Relaxed point defects in MnSi15Ta48 (P1)

Each is one defect in a periodic cell, named by the atoms that it adds and removes. Nearby atoms may have rearranged, and its site needn't be the most stable one. Unless it was free, the lattice is the bulk crystal's, which may come from another functional.

Si in place of one Ta atom (MnSi16Ta47, net moment 2.7 μB), relaxed in r2SCAN:
64
Lattice="0 0 10.3872 0 -10.1682 -5.1936 10.1682 0 5.1936" pbc="T T T"
Ta 2.735 -9.104 -2.73
Si 0.462 -7.943 -2.44
Ta 5.455 -9.523 -1.222
Si 2.857 -9.711 -0.169
Si 2.223 -5.544 -0.172
Ta 1.053 -7.827 0.127
Ta 4.028 -7.43 0.125
Ta 3.418 -3.576 1.133
Ta 1.673 -1.539 1.138
Ta 0.367 -4.445 1.221
Ta 9.554 -9.798 1.347
Ta 8.675 -6.751 1.444
Ta 5.731 -5.455 1.373
Ta 6.611 -8.484 1.467
Si 5.539 -2.853 2.436
Ta 2.76 -9.127 2.453
Ta 2.336 -6.142 2.46
Ta 7.817 -4.022 2.725
Si 0.502 -7.953 2.798
Si 4.618 -7.308 2.765
Ta 1.517 -3.43 3.743
Ta 3.556 -1.672 3.727
Ta 4.431 -4.713 3.824
Ta 0.641 -0.367 3.81
Ta 5.45 -9.519 3.975
Ta 6.756 -6.608 4.049
Ta 9.803 -5.727 3.956
Ta 8.504 -8.649 4.053
Si 2.809 -9.695 5.049
Si 2.189 -5.589 5.041
Ta 6.144 -2.734 5.066
Ta 9.106 -2.357 5.071
Mn 1.045 -7.829 5.327
Ta 4.008 -7.442 5.342
Si 7.942 -4.638 5.355
Si 7.318 -0.448 5.357
Ta 3.406 -3.572 6.32
Ta 1.664 -1.511 6.332
Ta 0.363 -4.407 6.421
Ta 4.716 -0.641 6.416
Ta 9.527 -9.788 6.571
Ta 5.729 -5.465 6.56
Ta 6.609 -8.487 6.655
Ta 8.681 -6.76 6.667
Si 5.537 -2.858 7.625
Si 9.709 -2.228 7.627
Ta 2.336 -6.153 7.659
Ta 7.816 -4.022 7.915
Ta 7.431 -1.054 7.921
Si 4.627 -7.31 7.956
Ta 1.521 -3.405 8.924
Ta 3.571 -1.662 8.937
Ta 4.441 -4.718 9.009
Ta 0.637 -0.37 9.022
Ta 9.81 -5.729 9.165
Ta 8.523 -8.639 9.265
Ta 6.764 -6.612 9.252
Ta 6.137 -2.729 10.256
Ta 9.107 -2.336 10.25
Si 7.943 -4.621 10.544
Si 7.311 -0.45 10.551
Ta 4.706 -0.638 11.606
Si 9.701 -2.216 12.826
Ta 7.425 -1.047 13.116

Si in place of one Mn atom (Si16Ta48), relaxed in r2SCAN:
64
Lattice="0 0 10.3872 0 -10.1682 -5.1936 10.1682 0 5.1936" pbc="T T T"
Ta 2.734 -9.111 -2.725
Si 0.457 -7.938 -2.438
Ta 5.454 -9.528 -1.226
Si 2.854 -9.712 -0.162
Si 2.23 -5.542 -0.162
Ta 1.058 -7.818 0.125
Ta 4.026 -7.435 0.125
Ta 3.414 -3.564 1.135
Ta 1.67 -1.521 1.135
Ta 0.369 -4.445 1.223
Ta 9.528 -9.799 1.371
Ta 5.724 -5.454 1.371
Ta 6.605 -8.499 1.458
Ta 8.647 -6.754 1.459
Si 5.541 -2.854 2.435
Ta 2.733 -9.111 2.468
Ta 2.35 -6.143 2.468
Ta 7.818 -4.027 2.722
Si 0.457 -7.938 2.756
Si 4.627 -7.315 2.755
Ta 1.52 -3.415 3.732
Ta 3.563 -1.671 3.732
Ta 4.444 -4.715 3.82
Ta 0.64 -0.37 3.819
Ta 5.454 -9.528 3.968
Ta 9.799 -5.725 3.968
Ta 8.498 -8.648 4.056
Ta 6.754 -6.605 4.055
Si 2.854 -9.711 5.031
Si 2.23 -5.542 5.032
Ta 6.142 -2.734 5.065
Ta 9.11 -2.351 5.066
Ta 1.058 -7.818 5.319
Ta 4.026 -7.435 5.319
Si 7.938 -4.628 5.353
Si 7.315 -0.457 5.352
Ta 3.414 -3.564 6.328
Ta 1.67 -1.521 6.329
Ta 0.369 -4.444 6.416
Ta 4.715 -0.641 6.416
Ta 9.528 -9.799 6.565
Ta 5.724 -5.454 6.564
Ta 6.605 -8.499 6.652
Ta 8.647 -6.754 6.652
Si 5.541 -2.854 7.628
Si 9.711 -2.231 7.628
Ta 2.35 -6.143 7.662
Si 4.627 -7.315 7.949
Ta 7.818 -4.027 7.916
Ta 7.434 -1.058 7.915
Ta 1.521 -3.415 8.926
Ta 3.563 -1.67 8.925
Ta 4.444 -4.715 9.013
Ta 0.64 -0.37 9.013
Ta 8.499 -8.648 9.249
Ta 6.754 -6.605 9.249
Ta 9.799 -5.725 9.162
Ta 6.142 -2.734 10.259
Ta 9.11 -2.351 10.259
Si 7.938 -4.627 10.546
Si 7.314 -0.458 10.546
Ta 4.715 -0.641 11.61
Si 9.711 -2.231 12.822
Ta 7.435 -1.058 13.109

One Ta vacancy (MnSi15Ta47, net moment 2.4 μB), relaxed in r2SCAN:
63
Lattice="0 0 10.3872 0 -10.1682 -5.1936 10.1682 0 5.1936" pbc="T T T"
Ta 2.745 -9.111 -2.725
Si 0.485 -7.945 -2.406
Ta 5.457 -9.522 -1.213
Si 2.222 -5.541 -0.176
Si 2.835 -9.695 -0.142
Ta 4.029 -7.429 0.14
Ta 1.035 -7.794 0.222
Ta 3.415 -3.589 1.145
Ta 0.359 -4.473 1.236
Ta 1.679 -1.553 1.156
Ta 9.602 -9.792 1.348
Ta 8.716 -6.75 1.436
Ta 5.739 -5.477 1.373
Ta 6.654 -8.471 1.463
Ta 2.368 -6.171 2.439
Si 5.535 -2.852 2.444
Ta 2.574 -9.058 2.511
Ta 7.808 -4.036 2.718
Si 4.622 -7.355 2.761
Ta 1.525 -3.425 3.747
Ta 3.559 -1.661 3.749
Ta 4.434 -4.724 3.826
Ta 0.636 -0.368 3.828
Ta 5.441 -9.542 3.959
Ta 6.758 -6.622 4.046
Ta 9.814 -5.724 3.962
Ta 8.51 -8.657 4.06
Si 2.189 -5.604 5.019
Si 2.77 -9.692 5.057
Ta 6.15 -2.706 5.079
Ta 9.1 -2.375 5.072
Mn 1.034 -7.832 5.279
Ta 3.998 -7.448 5.332
Si 7.371 -0.406 5.32
Si 7.931 -4.648 5.351
Ta 3.404 -3.558 6.311
Ta 0.369 -4.413 6.4
Ta 1.654 -1.489 6.364
Ta 4.709 -0.584 6.446
Ta 9.525 -9.765 6.62
Ta 6.596 -8.496 6.641
Ta 5.719 -5.462 6.556
Ta 8.676 -6.767 6.673
Si 5.529 -2.835 7.627
Si 9.714 -2.236 7.629
Ta 2.339 -6.148 7.653
Ta 7.807 -4.018 7.909
Ta 7.449 -1.043 7.887
Si 4.632 -7.309 7.96
Ta 1.521 -3.413 8.919
Ta 3.544 -1.64 8.922
Ta 4.446 -4.713 9.007
Ta 9.818 -5.748 9.12
Ta 0.601 -0.431 9.057
Ta 8.651 -8.595 9.175
Ta 6.799 -6.643 9.239
Ta 9.104 -2.334 10.247
Ta 6.137 -2.735 10.257
Si 7.954 -4.634 10.529
Si 7.319 -0.45 10.542
Ta 4.697 -0.643 11.599
Si 9.689 -2.246 12.821
Ta 7.429 -1.047 13.106

One Mn vacancy (Si15Ta48), relaxed in r2SCAN:
63
Lattice="0 0 10.3872 0 -10.1682 -5.1936 10.1682 0 5.1936" pbc="T T T"
Ta 2.587 -9.055 -2.669
Ta 5.45 -9.537 -1.233
Si 2.841 -9.714 -0.156
Si 2.211 -5.561 -0.185
Ta 1.026 -7.848 0.102
Ta 4.011 -7.432 0.121
Ta 3.41 -3.559 1.125
Ta 0.367 -4.449 1.205
Ta 1.658 -1.505 1.165
Ta 9.544 -9.767 1.426
Ta 5.719 -5.452 1.369
Ta 6.607 -8.498 1.455
Ta 8.681 -6.77 1.48
Si 5.536 -2.841 2.432
Ta 2.734 -9.117 2.468
Ta 2.345 -6.141 2.46
Ta 7.81 -4.022 2.723
Si 0.47 -7.94 2.772
Si 4.629 -7.314 2.759
Ta 1.527 -3.424 3.724
Ta 3.557 -1.652 3.719
Ta 4.446 -4.714 3.817
Ta 9.807 -5.732 3.932
Ta 0.633 -0.436 3.853
Ta 5.456 -9.526 3.973
Ta 8.644 -8.595 3.983
Ta 6.782 -6.63 4.047
Si 2.224 -5.543 5.026
Si 2.832 -9.702 5.053
Ta 6.145 -2.729 5.067
Ta 9.109 -2.35 5.065
Ta 4.02 -7.434 5.327
Si 7.944 -4.636 5.341
Ta 1.036 -7.801 5.374
Si 7.334 -0.449 5.351
Ta 3.413 -3.579 6.336
Ta 1.672 -1.532 6.342
Ta 0.362 -4.459 6.424
Ta 4.717 -0.64 6.416
Ta 9.549 -9.799 6.575
Ta 5.727 -5.47 6.565
Ta 6.623 -8.483 6.651
Ta 8.668 -6.748 6.651
Ta 2.341 -6.173 7.646
Si 5.537 -2.851 7.635
Si 9.702 -2.257 7.628
Ta 7.807 -4.037 7.915
Ta 7.443 -1.054 7.91
Si 4.615 -7.342 7.951
Ta 1.527 -3.409 8.924
Ta 3.563 -1.659 8.937
Ta 4.435 -4.722 9.013
Ta 0.627 -0.367 9.03
Ta 6.749 -6.609 9.249
Ta 9.808 -5.72 9.162
Ta 8.506 -8.643 9.263
Ta 6.15 -2.715 10.266
Ta 9.1 -2.362 10.26
Si 7.353 -0.415 10.514
Si 7.94 -4.643 10.554
Ta 4.705 -0.599 11.633
Si 9.711 -2.236 12.825
Ta 7.44 -1.048 13.085
